Relaxed crystal structures

NaPt4S8 (R-3m), relaxed in r2SCAN:
{"group": "R-3m", "cell": {"a": 7.116, "c": 20.214}, "sites": [["Na", "3a", 0, 0, 0], ["Pt", "3b", 0, 0, 0.5], ["Pt", "9d", 0.5, 0, 0.5], ["S", "6c", 0, 0, 0.2282], ["S", "18h", 0.1635, 0.8365, 0.105]]}
